Relaxed surfaces of YTa2N4 (Pnma)

Miller indices refer to the conventional cell with roughly a = 9.4 Å, b = 3.1 Å, c = 11.1 Å. A slab's termination, or an adsorbate's site, needn't be the most stable one. Unless it was free, the lattice is the bulk crystal's, which may come from another functional.

A (100) slab (16 N, 8 Ta and 4 Y atoms), relaxed in r2SCAN:
28
Lattice="3.0952 0 0 0 11.123 0 0 0 24.7165" pbc="T T F"
Y 0.774 1.794 7.954
N 2.321 3.574 8.188
N 2.321 0.19 8.662
N 0.774 6.368 9.165
Ta 0.774 4.372 9.279
Ta 0.774 10.058 9.383
N 2.321 8.778 9.792
N 0.774 2.386 10.282
Ta 2.321 6.807 10.349
N 2.321 4.745 10.787
Ta 2.321 1.203 10.983
N 0.774 10.818 11.153
N 0.774 7.398 11.884
Y 2.321 9.366 12.325
Y 0.774 3.804 12.391
N 2.321 1.837 12.832
N 2.321 5.256 13.563
Ta 0.774 6.765 13.734
N 0.774 10.307 13.929
Ta 0.774 1.246 14.368
N 2.321 7.947 14.435
N 0.774 3.217 14.925
Ta 2.321 4.497 15.334
Ta 2.321 9.934 15.438
N 2.321 0.807 15.551
N 0.774 5.752 16.054
N 0.774 9.135 16.528
Y 2.321 7.356 16.763

A (100) slab with H added as an adsorbate (1 H, 32 N, 16 Ta and 8 Y atoms), relaxed in r2SCAN with the first 28 atoms held:
57
Lattice="6.1904 0 0 0 11.123 0 0 0 24.7165" pbc="T T F"
Y 0.774 1.794 6.704
Y 3.869 1.794 6.704
N 2.321 3.574 6.938
N 5.417 3.574 6.938
N 2.321 0.19 7.412
N 5.417 0.19 7.412
N 0.774 6.368 7.915
N 3.869 6.368 7.915
Ta 0.774 4.372 8.029
Ta 3.869 4.372 8.029
Ta 0.774 10.058 8.133
Ta 3.869 10.058 8.133
N 2.321 8.778 8.542
N 5.417 8.778 8.542
N 0.774 2.386 9.032
N 3.869 2.386 9.032
Ta 2.321 6.807 9.099
Ta 5.417 6.807 9.099
N 2.321 4.745 9.537
N 5.417 4.745 9.537
Ta 2.321 1.203 9.733
Ta 5.417 1.203 9.733
N 0.774 10.818 9.903
N 3.869 10.818 9.903
N 0.774 7.398 10.634
N 3.869 7.398 10.634
Y 2.321 9.366 11.075
Y 5.417 9.366 11.075
Y 0.769 3.792 11.142
Y 3.865 3.815 11.133
N 2.309 1.834 11.584
N 5.386 1.839 11.583
N 2.312 5.26 12.317
N 5.433 5.261 12.318
Ta 0.781 6.782 12.46
Ta 3.877 6.79 12.534
N 0.797 10.315 12.689
N 3.89 10.321 12.687
Ta 0.903 1.243 13.141
Ta 3.999 1.234 13.134
N 2.321 7.963 13.155
N 5.437 7.963 13.156
N 0.768 3.218 13.64
N 3.864 3.211 13.728
Ta 2.324 4.508 14.083
Ta 5.429 4.506 14.084
Ta 2.375 9.901 14.194
Ta 5.484 9.898 14.199
N 2.38 0.784 14.319
N 5.477 0.782 14.317
N 3.873 5.812 14.661
N 0.778 5.717 14.899
N 3.907 9.12 15.243
N 0.812 9.098 15.295
Y 2.38 7.323 15.648
Y 5.386 7.322 15.65
H 3.883 6.989 17.211

A (100) slab with OH added as an adsorbate (1 H, 32 N, 1 O, 16 Ta and 8 Y atoms), relaxed in r2SCAN with the first 28 atoms held:
58
Lattice="6.1904 0 0 0 11.123 0 0 0 24.7165" pbc="T T F"
Y 0.774 1.794 6.704
Y 3.869 1.794 6.704
N 2.321 3.574 6.938
N 5.417 3.574 6.938
N 2.321 0.19 7.412
N 5.417 0.19 7.412
N 0.774 6.368 7.915
N 3.869 6.368 7.915
Ta 0.774 4.372 8.029
Ta 3.869 4.372 8.029
Ta 0.774 10.058 8.133
Ta 3.869 10.058 8.133
N 2.321 8.778 8.542
N 5.417 8.778 8.542
N 0.774 2.386 9.032
N 3.869 2.386 9.032
Ta 2.321 6.807 9.099
Ta 5.417 6.807 9.099
N 2.321 4.745 9.537
N 5.417 4.745 9.537
Ta 2.321 1.203 9.733
Ta 5.417 1.203 9.733
N 0.774 10.818 9.903
N 3.869 10.818 9.903
N 0.774 7.398 10.634
N 3.869 7.398 10.634
Y 2.321 9.366 11.075
Y 5.417 9.366 11.075
Y 0.778 3.812 11.134
Y 3.874 3.789 11.142
N 2.336 1.832 11.585
N 5.448 1.837 11.584
N 2.331 5.259 12.317
N 5.397 5.26 12.317
Ta 0.764 6.791 12.532
Ta 3.861 6.781 12.457
N 0.752 10.319 12.684
N 3.845 10.31 12.69
Ta 0.641 1.229 13.135
Ta 3.737 1.239 13.145
N 2.319 7.958 13.154
N 5.395 7.959 13.155
N 3.874 3.212 13.648
N 0.779 3.21 13.723
Ta 2.318 4.507 14.082
Ta 5.402 4.505 14.083
Ta 2.269 9.894 14.194
Ta 5.351 9.891 14.199
N 2.257 0.777 14.321
N 5.353 0.775 14.318
N 0.77 5.808 14.666
N 3.865 5.708 14.907
N 0.735 9.125 15.236
N 3.831 9.093 15.298
Y 2.262 7.308 15.667
Y 5.448 7.308 15.668
O 0.761 6.968 17.349
H 0.761 7.408 18.202

A (100) slab with OH added as an adsorbate (1 H, 32 N, 1 O, 16 Ta and 8 Y atoms), relaxed in r2SCAN with the first 28 atoms held:
58
Lattice="6.1904 0 0 0 11.123 0 0 0 24.7165" pbc="T T F"
Y 0.774 1.794 6.704
Y 3.869 1.794 6.704
N 2.321 3.574 6.938
N 5.417 3.574 6.938
N 2.321 0.19 7.412
N 5.417 0.19 7.412
N 0.774 6.368 7.915
N 3.869 6.368 7.915
Ta 0.774 4.372 8.029
Ta 3.869 4.372 8.029
Ta 0.774 10.058 8.133
Ta 3.869 10.058 8.133
N 2.321 8.778 8.542
N 5.417 8.778 8.542
N 0.774 2.386 9.032
N 3.869 2.386 9.032
Ta 2.321 6.807 9.099
Ta 5.417 6.807 9.099
N 2.321 4.745 9.537
N 5.417 4.745 9.537
Ta 2.321 1.203 9.733
Ta 5.417 1.203 9.733
N 0.774 10.818 9.903
N 3.869 10.818 9.903
N 0.774 7.398 10.634
N 3.869 7.398 10.634
Y 2.321 9.366 11.075
Y 5.417 9.366 11.075
Y 0.774 3.804 11.138
Y 3.869 3.804 11.138
N 2.321 1.835 11.587
N 5.417 1.838 11.583
N 2.321 5.268 12.314
N 5.417 5.26 12.31
Ta 0.785 6.79 12.495
Ta 3.857 6.79 12.495
N 0.762 10.316 12.684
N 3.881 10.316 12.684
Ta 0.778 1.239 13.129
Ta 3.865 1.239 13.129
N 2.321 7.985 13.116
N 5.417 7.947 13.182
N 0.778 3.222 13.681
N 3.865 3.222 13.681
Ta 2.321 4.521 14.083
Ta 5.417 4.507 14.072
Ta 2.321 9.891 14.196
Ta 5.417 9.925 14.191
N 2.321 0.778 14.304
N 5.417 0.802 14.31
N 0.769 5.78 14.766
N 3.873 5.78 14.766
N 0.771 9.118 15.268
N 3.872 9.118 15.268
Y 5.417 7.347 15.558
Y 2.321 7.325 15.728
O 2.321 6.892 17.738
H 2.321 6.743 18.681

A (001) slab (16 N, 8 Ta and 4 Y atoms), relaxed in r2SCAN with the first 14 atoms held:
28
Lattice="3.0952 0 0 0 9.5278 0 0 0 25.7239" pbc="T T F"
N 2.321 0.002 6.567
N 0.774 6.769 7.216
Y 2.321 2.225 7.267
Ta 0.774 8.78 7.546
N 0.774 4.058 7.651
Ta 2.321 5.524 7.708
N 0.774 1.277 8.62
N 2.321 8.447 9.151
N 2.321 5.559 9.659
Ta 2.321 0.778 9.981
Ta 0.774 4.103 10.046
Y 0.774 7.201 10.575
N 2.321 2.784 10.699
N 0.774 0.248 11.262
N 0.774 5.02 11.825
N 2.321 7.527 12.287
Y 0.774 2.294 12.644
Ta 2.321 5.578 13.117
Ta 0.774 8.566 13.402
N 2.321 0.641 13.6
N 2.321 3.702 13.964
N 0.774 6.294 14.39
Ta 2.321 0.658 15.533
Ta 0.774 3.922 15.577
N 0.774 8.819 15.845
Y 2.321 6.99 15.923
N 0.774 2.005 15.952
N 2.321 4.737 16.502

A (001) slab with H added as an adsorbate (1 H, 32 N, 16 Ta and 8 Y atoms), relaxed in r2SCAN with the first 28 atoms held:
57
Lattice="6.1904 0 0 0 9.5278 0 0 0 25.7239" pbc="T T F"
N 2.321 0.002 6.567
N 5.417 0.002 6.567
N 0.774 6.769 7.216
N 3.869 6.769 7.216
Y 2.321 2.225 7.267
Y 5.417 2.225 7.267
Ta 0.774 8.78 7.546
Ta 3.869 8.78 7.546
N 0.774 4.058 7.651
N 3.869 4.058 7.651
Ta 2.321 5.524 7.708
Ta 5.417 5.524 7.708
N 0.774 1.277 8.62
N 3.869 1.277 8.62
N 2.321 8.447 9.151
N 5.417 8.447 9.151
N 2.321 5.559 9.659
N 5.417 5.559 9.659
Ta 2.321 0.778 9.981
Ta 5.417 0.778 9.981
Ta 0.774 4.103 10.046
Ta 3.869 4.103 10.046
Y 0.774 7.201 10.575
Y 3.869 7.201 10.575
N 2.321 2.784 10.699
N 5.417 2.784 10.699
N 0.774 0.248 11.262
N 3.869 0.248 11.262
N 0.774 5.032 11.823
N 3.869 5.036 11.826
N 2.32 7.529 12.292
N 5.418 7.529 12.292
Y 0.774 2.286 12.653
Y 3.869 2.281 12.657
Ta 2.324 5.573 13.146
Ta 5.408 5.574 13.146
Ta 0.774 8.547 13.397
Ta 3.869 8.531 13.418
N 2.326 0.614 13.574
N 5.412 0.614 13.574
N 2.316 3.675 13.903
N 5.421 3.675 13.903
N 0.773 6.243 14.421
N 3.869 6.216 14.421
Ta 2.324 0.647 15.504
Ta 5.414 0.647 15.504
Ta 3.868 3.915 15.55
Ta 0.773 3.903 15.556
N 0.774 8.811 15.695
N 3.869 8.786 15.795
N 0.774 1.972 15.904
N 3.869 1.982 15.889
Y 2.273 6.991 16.059
Y 5.464 6.991 16.06
N 2.321 4.665 16.47
N 5.416 4.665 16.47
H 0.773 6.954 17.614

A (001) slab with H added as an adsorbate (1 H, 32 N, 16 Ta and 8 Y atoms), relaxed in r2SCAN with the first 28 atoms held:
57
Lattice="6.1904 0 0 0 9.5278 0 0 0 25.7239" pbc="T T F"
N 2.321 0.002 6.567
N 5.417 0.002 6.567
N 0.774 6.769 7.216
N 3.869 6.769 7.216
Y 2.321 2.225 7.267
Y 5.417 2.225 7.267
Ta 0.774 8.78 7.546
Ta 3.869 8.78 7.546
N 0.774 4.058 7.651
N 3.869 4.058 7.651
Ta 2.321 5.524 7.708
Ta 5.417 5.524 7.708
N 0.774 1.277 8.62
N 3.869 1.277 8.62
N 2.321 8.447 9.151
N 5.417 8.447 9.151
N 2.321 5.559 9.659
N 5.417 5.559 9.659
Ta 2.321 0.778 9.981
Ta 5.417 0.778 9.981
Ta 0.774 4.103 10.046
Ta 3.869 4.103 10.046
Y 0.774 7.201 10.575
Y 3.869 7.201 10.575
N 2.321 2.784 10.699
N 5.417 2.784 10.699
N 0.774 0.248 11.262
N 3.869 0.248 11.262
N 0.772 5 11.849
N 3.87 5 11.85
N 2.321 7.527 12.294
N 5.416 7.528 12.289
Y 0.773 2.314 12.61
Y 3.869 2.315 12.61
Ta 2.321 5.595 13.129
Ta 5.416 5.638 13.109
Ta 0.78 8.588 13.403
Ta 3.861 8.588 13.402
N 2.321 0.671 13.603
N 5.416 0.663 13.611
N 5.416 3.698 14.021
N 2.322 3.736 14.052
N 0.77 6.309 14.402
N 3.872 6.31 14.402
Ta 2.32 0.68 15.534
Ta 5.416 0.657 15.542
Ta 0.715 3.885 15.54
Ta 3.926 3.884 15.54
N 0.775 8.844 15.846
N 3.866 8.844 15.846
Y 5.416 6.995 15.932
Y 2.321 7.051 15.911
N 0.765 2.022 16.012
N 3.876 2.022 16.013
N 5.414 4.727 16.558
N 2.32 4.781 16.609
H 2.319 4.629 17.618

A (001) slab with OH added as an adsorbate (1 H, 32 N, 1 O, 16 Ta and 8 Y atoms), relaxed in r2SCAN with the first 28 atoms held:
58
Lattice="6.1904 0 0 0 9.5278 0 0 0 25.7239" pbc="T T F"
N 2.321 0.002 6.567
N 5.417 0.002 6.567
N 0.774 6.769 7.216
N 3.869 6.769 7.216
Y 2.321 2.225 7.267
Y 5.417 2.225 7.267
Ta 0.774 8.78 7.546
Ta 3.869 8.78 7.546
N 0.774 4.058 7.651
N 3.869 4.058 7.651
Ta 2.321 5.524 7.708
Ta 5.417 5.524 7.708
N 0.774 1.277 8.62
N 3.869 1.277 8.62
N 2.321 8.447 9.151
N 5.417 8.447 9.151
N 2.321 5.559 9.659
N 5.417 5.559 9.659
Ta 2.321 0.778 9.981
Ta 5.417 0.778 9.981
Ta 0.774 4.103 10.046
Ta 3.869 4.103 10.046
Y 0.774 7.201 10.575
Y 3.869 7.201 10.575
N 2.321 2.784 10.699
N 5.417 2.784 10.699
N 0.774 0.248 11.262
N 3.869 0.248 11.262
N 0.774 5.031 11.826
N 3.869 5.035 11.829
N 2.32 7.527 12.291
N 5.418 7.526 12.291
Y 0.774 2.286 12.647
Y 3.869 2.281 12.653
Ta 2.323 5.575 13.146
Ta 5.408 5.576 13.146
Ta 0.775 8.545 13.397
Ta 3.869 8.531 13.419
N 2.326 0.614 13.571
N 5.412 0.614 13.571
N 2.316 3.674 13.907
N 5.423 3.674 13.907
N 0.773 6.245 14.423
N 3.868 6.213 14.427
Ta 2.325 0.645 15.501
Ta 5.413 0.646 15.5
Ta 3.869 3.913 15.55
Ta 0.774 3.893 15.551
N 0.774 8.812 15.685
N 3.869 8.787 15.79
N 0.774 1.969 15.909
N 3.869 1.981 15.892
Y 2.276 6.991 16.068
Y 5.463 6.991 16.068
N 2.32 4.651 16.479
N 5.418 4.651 16.479
O 0.774 6.933 17.741
H 0.774 6.113 18.245
